Relaxed structures from a DFT study of Mo(CH2CHCH2)Cp(CO)2 adsorbed on Mo(110) precovered with 2.9 CH2CHCH2 per nm²

They can include metastable forms and reference structures, such as a clean host or a free molecule. Learned potentials proposed many of the starting structures, and made any amorphous part.

A slab (C25H35Mo101O2), relaxed in rev-vdW-DF2 with the first 50 atoms held:
163
Lattice="13.6343 0 0 -4.5448 12.8545 0 0 0 25" pbc="T T F"
Mo 0 0 6
Mo 2.727 0 6
Mo 5.454 0 6
Mo 8.181 0 6
Mo 10.907 0 6
Mo -0.909 2.571 6
Mo 1.818 2.571 6
Mo 4.545 2.571 6
Mo 7.272 2.571 6
Mo 9.998 2.571 6
Mo -1.818 5.142 6
Mo 0.909 5.142 6
Mo 3.636 5.142 6
Mo 6.363 5.142 6
Mo 9.089 5.142 6
Mo -2.727 7.713 6
Mo 0 7.713 6
Mo 2.727 7.713 6
Mo 5.454 7.713 6
Mo 8.181 7.713 6
Mo -3.636 10.284 6
Mo -0.909 10.284 6
Mo 1.818 10.284 6
Mo 4.545 10.284 6
Mo 7.272 10.284 6
Mo 0.909 1.286 8.226
Mo 3.636 1.286 8.226
Mo 6.363 1.286 8.226
Mo 9.089 1.286 8.226
Mo 11.816 1.286 8.226
Mo 0 3.856 8.226
Mo 2.727 3.856 8.226
Mo 5.454 3.856 8.226
Mo 8.181 3.856 8.226
Mo 10.907 3.856 8.226
Mo -0.909 6.427 8.226
Mo 1.818 6.427 8.226
Mo 4.545 6.427 8.226
Mo 7.272 6.427 8.226
Mo 9.999 6.427 8.226
Mo -1.818 8.998 8.226
Mo 0.909 8.998 8.226
Mo 3.636 8.998 8.226
Mo 6.363 8.998 8.226
Mo 9.089 8.998 8.226
Mo -2.727 11.569 8.226
Mo 0 11.569 8.226
Mo 2.727 11.569 8.226
Mo 5.454 11.569 8.226
Mo 8.181 11.569 8.226
Mo 8.159 0.013 10.447
Mo 12.701 2.552 10.412
Mo 0.91 5.167 10.435
Mo 0.003 7.718 10.449
Mo 5.469 7.736 10.435
Mo 8.171 7.733 10.439
Mo -3.599 10.284 10.449
Mo 1.832 10.287 10.435
Mo 7.301 10.274 10.449
Mo -4.539 12.836 10.405
Mo 6.359 12.846 10.427
Mo 2.72 0.011 10.487
Mo 1.824 2.583 10.463
Mo 4.532 2.562 10.476
Mo 7.28 2.568 10.469
Mo 9.964 2.582 10.504
Mo 6.349 5.14 10.469
Mo 9.08 5.128 10.495
Mo 11.799 5.148 10.462
Mo 3.621 5.151 10.452
Mo -2.715 7.712 10.451
Mo 2.748 7.735 10.47
Mo -0.889 10.252 10.457
Mo 4.553 10.266 10.452
Mo 0.903 12.85 10.456
Mo 11.81 1.217 12.538
Mo -0.074 3.77 12.533
Mo 5.451 11.542 12.514
Mo 3.65 1.29 12.642
Mo 9.158 1.254 12.646
Mo 5.428 3.83 12.566
Mo 2.688 3.873 12.646
Mo 1.773 6.41 12.588
Mo 9.971 6.523 12.616
Mo 3.619 8.937 12.641
Mo -1.769 9.035 12.645
Mo 9.153 8.981 12.618
Mo 8.171 11.545 12.572
Mo -2.71 11.581 12.619
Mo -0.006 11.634 12.583
Mo 2.813 11.58 12.555
Mo 0.867 1.253 12.732
Mo 6.377 1.295 12.711
Mo -0.937 6.348 12.684
Mo 4.577 6.415 12.67
Mo 7.205 6.378 12.65
Mo 0.925 8.974 12.741
Mo 6.405 9.042 12.732
Mo 8.164 3.93 12.788
Mo 10.822 3.885 12.863
C 0.545 5.055 14.069
C 11.163 5.876 14.345
O 1.868 5.221 14.351
C 6.633 10.81 14.372
C 4.925 0.134 14.522
C 7.407 0.246 14.488
C 10.761 1.339 14.524
C 2.245 2.096 14.482
C 4.769 5.122 14.512
H 11.791 0.874 14.621
C 7.262 5.362 14.623
C 7.858 8.688 14.576
H 7.603 11.37 14.598
H 0.571 11.865 14.565
H 2.902 11.976 14.626
C -3.376 12.656 14.619
H 3.257 1.723 14.749
H 5.022 4.026 14.659
C 5.924 5.996 14.68
C -0.301 9.132 14.726
C 2.207 9.152 14.719
H 8.815 9.311 14.666
C 10.817 2.81 14.784
C 9.502 3.491 14.768
H 7.166 4.274 14.849
O 10.157 6.551 14.779
H 5.801 11.409 14.807
H -2.387 12.132 14.762
C 6.15 0.851 14.877
C 1.138 1.229 14.902
H 2.164 3.109 14.905
C 0.964 8.414 14.858
C 6.665 9.438 14.881
H 8.293 0.661 14.981
H 8.665 2.796 14.977
H -1.205 8.531 14.954
H 3.118 8.558 14.954
Mo -1.105 4.652 15.131
H 3.866 5.337 15.093
H 0.98 7.367 15.148
H 8.005 7.743 15.101
H -4.17 12.104 15.135
H 4.106 0.332 15.224
H -0.36 10.123 15.192
H 2.239 10.15 15.168
H 10.174 0.76 15.259
H 8.033 5.809 15.261
H 5.815 6.872 15.326
H 9.437 4.377 15.407
H 0.367 1.629 15.564
H 6.113 1.651 15.623
H 5.942 9.105 15.63
H 11.444 2.993 15.705
H 1.226 5.977 16.596
H -1.164 7.27 16.66
C 0.26 5.542 16.833
C -0.997 6.216 16.862
H 0.803 3.404 17.247
C 0.042 4.178 17.18
C 11.64 5.275 17.263
H 10.578 5.48 17.371
C -1.349 4.027 17.456
H 11.802 3.103 17.768

A slab (C15H25Mo100), relaxed in rev-vdW-DF2 with the first 50 atoms held:
140
Lattice="13.6343 0 0 -4.5448 12.8545 0 0 0 25" pbc="T T F"
Mo 0 0 6
Mo 2.727 0 6
Mo 5.454 0 6
Mo 8.181 0 6
Mo 10.907 0 6
Mo -0.909 2.571 6
Mo 1.818 2.571 6
Mo 4.545 2.571 6
Mo 7.272 2.571 6
Mo 9.998 2.571 6
Mo -1.818 5.142 6
Mo 0.909 5.142 6
Mo 3.636 5.142 6
Mo 6.363 5.142 6
Mo 9.089 5.142 6
Mo -2.727 7.713 6
Mo 0 7.713 6
Mo 2.727 7.713 6
Mo 5.454 7.713 6
Mo 8.181 7.713 6
Mo -3.636 10.284 6
Mo -0.909 10.284 6
Mo 1.818 10.284 6
Mo 4.545 10.284 6
Mo 7.272 10.284 6
Mo 0.909 1.286 8.226
Mo 3.636 1.286 8.226
Mo 6.363 1.286 8.226
Mo 9.089 1.286 8.226
Mo 11.816 1.286 8.226
Mo 0 3.856 8.226
Mo 2.727 3.856 8.226
Mo 5.454 3.856 8.226
Mo 8.181 3.856 8.226
Mo 10.907 3.856 8.226
Mo -0.909 6.427 8.226
Mo 1.818 6.427 8.226
Mo 4.545 6.427 8.226
Mo 7.272 6.427 8.226
Mo 9.999 6.427 8.226
Mo -1.818 8.998 8.226
Mo 0.909 8.998 8.226
Mo 3.636 8.998 8.226
Mo 6.363 8.998 8.226
Mo 9.089 8.998 8.226
Mo -2.727 11.569 8.226
Mo 0 11.569 8.226
Mo 2.727 11.569 8.226
Mo 5.454 11.569 8.226
Mo 8.181 11.569 8.226
Mo 10.914 0.022 10.436
Mo 4.555 2.559 10.439
Mo 7.284 2.57 10.437
Mo 9.088 5.127 10.437
Mo -2.715 7.704 10.448
Mo 2.735 7.729 10.431
Mo 5.456 7.707 10.45
Mo 8.2 7.71 10.45
Mo -0.905 10.279 10.439
Mo 0.917 12.848 10.447
Mo 9.078 12.841 10.444
Mo -0.899 2.567 10.483
Mo 1.798 2.579 10.453
Mo 9.995 2.57 10.46
Mo 0.888 5.138 10.464
Mo 6.376 5.137 10.455
Mo 11.807 5.142 10.458
Mo 3.624 5.152 10.474
Mo 0.013 7.716 10.487
Mo -3.627 10.279 10.461
Mo 1.797 10.293 10.461
Mo 4.535 10.288 10.458
Mo 7.247 10.299 10.47
Mo -1.828 12.845 10.481
Mo 3.653 12.851 10.476
Mo 3.64 1.33 12.563
Mo 6.349 1.281 12.636
Mo 9.069 1.304 12.592
Mo 11.791 1.367 12.603
Mo 2.764 3.806 12.579
Mo -0.012 3.925 12.643
Mo 5.476 3.864 12.572
Mo 8.182 3.859 12.611
Mo 10.875 3.902 12.583
Mo -0.867 6.448 12.619
Mo 4.572 6.352 12.636
Mo 7.279 6.405 12.59
Mo 10.007 6.449 12.637
Mo 6.387 8.897 12.594
Mo 0.899 8.987 12.615
Mo 3.644 9.029 12.578
Mo 9.033 9.017 12.58
Mo 2.707 11.533 12.606
Mo 8.115 11.513 12.616
Mo -2.735 11.607 12.639
Mo 0.884 1.239 12.74
Mo 1.894 6.475 12.742
Mo -1.878 9.027 12.72
Mo -0.018 11.607 12.727
Mo 5.451 11.604 12.751
C 4.867 0.495 14.387
C 1.736 4.742 14.42
C 10.275 8.111 14.374
C 5.2 9.802 14.35
C -0.888 7.979 14.53
H 5.881 0.981 14.648
C -0.371 1.913 14.582
H 2.612 4.023 14.635
C 3.323 6.671 14.601
H 10.177 6.991 14.638
H 6.039 9.051 14.619
C 1.331 11.094 14.56
H 4.186 5.938 14.728
H -0.966 6.854 14.694
H 2.348 11.588 14.696
C 6.816 11.662 14.674
C -3.479 12.699 14.693
H 4.082 1.161 14.821
H 12.317 1.379 14.835
H 9.375 8.621 14.803
H 4.243 9.4 14.761
H 7.619 10.88 14.769
C 0.889 1.275 14.918
H -0.48 2.95 14.938
H 0.828 4.339 14.907
C 2.017 6.101 14.889
C -2.106 8.701 14.859
C 5.482 11.137 14.886
C 0.219 11.968 14.874
H 0.033 8.331 15.02
H 9.326 12.066 15.029
H 3.516 7.599 15.149
H 1.344 10.116 15.064
H -2.515 12.317 15.069
H 7.031 12.562 15.255
H 1.662 1.854 15.429
H 1.364 6.565 15.633
H -2.119 9.512 15.592
H 4.8 11.608 15.597
H -0.527 11.691 15.624
